Relaxed structures: P-4m2 AlGaAs2(100) [zincblende (110)] on Pm-3m SrTiO3(110)

1 cell of AlGaAs2(100) on 1 of SrTiO3(110), with [010] along [001]; the film is strained by −2.4% and −2.7% in the plane and +1.7% along its normal. The learned potential PET-MAD placed the film on the substrate, for up to three pairs of terminations. DFT then relaxed up to 6 Å on each side of the interface, with the rest of the substrate held and the rest of the film rigid, and the same atoms of each slab alone.

The interface (6 Al, 12 As, 6 Ga, 21 O, 7 Sr and 7 Ti atoms), relaxed in r2SCAN+rVV10:
59
Lattice="3.902 0 0 0 5.5182 0 0 0 56" pbc="T T F"
O 1.954 4.438 6.502
O 0.002 2.602 7.407
Ti 1.952 3.034 7.53
Sr 0.001 0.075 7.584
O 1.952 1.203 8.82
O 1.95 3.964 9.08
Ti 1.953 0.065 10.308
O 0 5.502 10.316
Sr 0.001 2.793 10.354
O 1.951 1.38 11.7
O 1.951 4.139 11.7
Sr 0 0 13.08
O 0 2.759 13.08
Ti 1.951 2.759 13.08
O 1.951 1.38 14.46
O 1.951 4.139 14.46
O 0 0 15.839
Ti 1.951 0 15.839
Sr 0 2.759 15.839
O 1.951 1.38 17.219
O 1.951 4.139 17.219
Sr 0 0 18.598
O 0 2.759 18.598
Ti 1.951 2.759 18.598
O 1.954 4.188 19.916
O 1.952 1.433 20.089
Sr 3.895 2.782 21.255
Ti 1.943 0 21.379
O 0.005 5.498 21.352
O 1.956 3.871 22.531
O 1.961 0.971 23.043
O 0.012 2.63 23.833
Ti 1.901 2.717 23.923
Sr 3.894 5.321 24.27
O 1.969 3.953 25.343
As 0.044 1.624 26.811
Al 1.994 3.094 26.937
Ga 0.048 0.412 28.894
As 1.998 4.495 28.926
Al 1.997 3.145 30.946
As 0.046 1.725 30.962
Ga 0.046 0.386 32.99
As 1.998 4.482 32.99
As 0.048 1.744 35.022
Al 1.998 3.148 35.022
Ga 0.046 0.386 37.053
As 1.998 4.482 37.053
As 0.048 1.744 39.085
Al 1.998 3.148 39.085
Ga 0.046 0.386 41.117
As 1.998 4.482 41.117
As 0.048 1.744 43.149
Al 1.998 3.148 43.149
Ga 0.05 0.365 45.148
As 2.001 4.453 45.207
As 0.051 1.743 47.168
Al 2.003 3.16 47.32
Ga 0.046 5.476 48.776
As 1.998 4.303 49.501

The strained slab of P-4m2 AlGaAs2(100) [zincblende (110)] alone (6 Al, 12 As and 6 Ga atoms), relaxed in r2SCAN+rVV10:
24
Lattice="3.902 0 0 0 5.5182 0 0 0 36" pbc="T T F"
As 0.043 1.532 6.55
Al 1.994 2.731 7.24
Ga 0.044 0.42 8.757
As 1.996 4.501 8.873
As 0.045 1.719 10.862
Al 1.996 3.144 10.908
Ga 0.046 0.398 12.923
As 1.998 4.493 12.923
As 0.048 1.756 14.955
Al 1.998 3.159 14.955
Ga 0.046 0.398 16.986
As 1.998 4.493 16.987
As 0.048 1.756 19.018
Al 1.998 3.159 19.018
Ga 0.046 0.398 21.05
As 1.998 4.493 21.05
As 0.048 1.756 23.082
Al 1.998 3.159 23.082
Ga 0.051 0.377 25.081
As 2.002 4.464 25.14
As 0.051 1.754 27.102
Al 2.003 3.172 27.253
Ga 0.046 5.487 28.709
As 1.998 4.315 29.434

The interface (6 Al, 12 As, 6 Ga, 21 O, 7 Sr and 7 Ti atoms), relaxed in r2SCAN+rVV10:
59
Lattice="3.902 0 0 0 5.5182 0 0 0 57.6" pbc="T T F"
O 1.954 4.438 7.285
O 0.002 2.602 8.191
Ti 1.952 3.034 8.314
Sr 0.001 0.075 8.367
O 1.952 1.203 9.604
O 1.95 3.964 9.864
Ti 1.953 0.065 11.091
Sr 0.001 2.793 11.137
O 0 5.502 11.099
O 1.951 1.38 12.484
O 1.951 4.139 12.484
Sr 0 0 13.863
O 0 2.759 13.863
Ti 1.951 2.759 13.863
O 1.951 1.38 15.243
O 1.951 4.139 15.243
O 0 0 16.622
Ti 1.951 0 16.622
Sr 0 2.759 16.622
O 1.951 1.38 18.002
O 1.951 4.139 18.002
Sr 0 0 19.381
O 0 2.759 19.381
Ti 1.951 2.759 19.381
O 1.952 4.183 20.69
O 1.951 1.431 20.862
Sr 3.899 2.781 22.039
O 0.001 5.497 22.123
Ti 1.953 0.007 22.169
O 1.953 3.877 23.302
O 1.957 0.982 23.807
O 0.008 2.63 24.616
Ti 1.919 2.749 24.717
Sr 3.897 5.331 25.041
O 1.962 3.989 26.089
As 0.034 1.597 27.599
Ga 1.984 3.034 27.81
Al 0.035 0.404 29.697
As 1.985 4.499 29.739
As 0.033 1.71 31.76
Ga 1.984 3.131 31.758
Al 0.033 0.371 33.791
As 1.985 4.486 33.791
As 0.032 1.705 35.823
Ga 1.983 3.128 35.822
Al 0.033 0.371 37.855
As 1.985 4.486 37.855
As 0.032 1.705 39.886
Ga 1.983 3.128 39.886
Al 0.033 0.371 41.918
As 1.985 4.486 41.918
As 0.032 1.705 43.95
Ga 1.983 3.128 43.95
Al 0.032 0.354 45.962
As 1.983 4.455 46.001
As 0.036 1.708 47.988
Ga 1.988 3.143 48.105
Al 0.027 5.453 49.62
As 1.979 4.258 50.308

The strained slab of P-4m2 AlGaAs2(100) [zincblende (110)] alone (6 Al, 12 As and 6 Ga atoms), relaxed in r2SCAN+rVV10:
24
Lattice="3.902 0 0 0 5.5182 0 0 0 36" pbc="T T F"
As 0.041 1.554 6.555
Ga 1.992 2.736 7.276
Al 0.041 0.416 8.743
As 1.992 4.51 8.89
As 0.042 1.707 10.851
Ga 1.992 3.135 10.913
Al 0.04 0.393 12.914
As 1.992 4.508 12.914
As 0.04 1.727 14.946
Ga 1.99 3.15 14.945
Al 0.04 0.393 16.978
As 1.992 4.508 16.977
As 0.04 1.727 19.009
Ga 1.99 3.15 19.009
Al 0.04 0.393 21.041
As 1.992 4.508 21.041
As 0.04 1.727 23.073
Ga 1.99 3.15 23.072
Al 0.04 0.376 25.084
As 1.991 4.478 25.124
As 0.044 1.73 27.11
Ga 1.995 3.165 27.228
Al 0.034 5.476 28.743
As 1.986 4.281 29.431
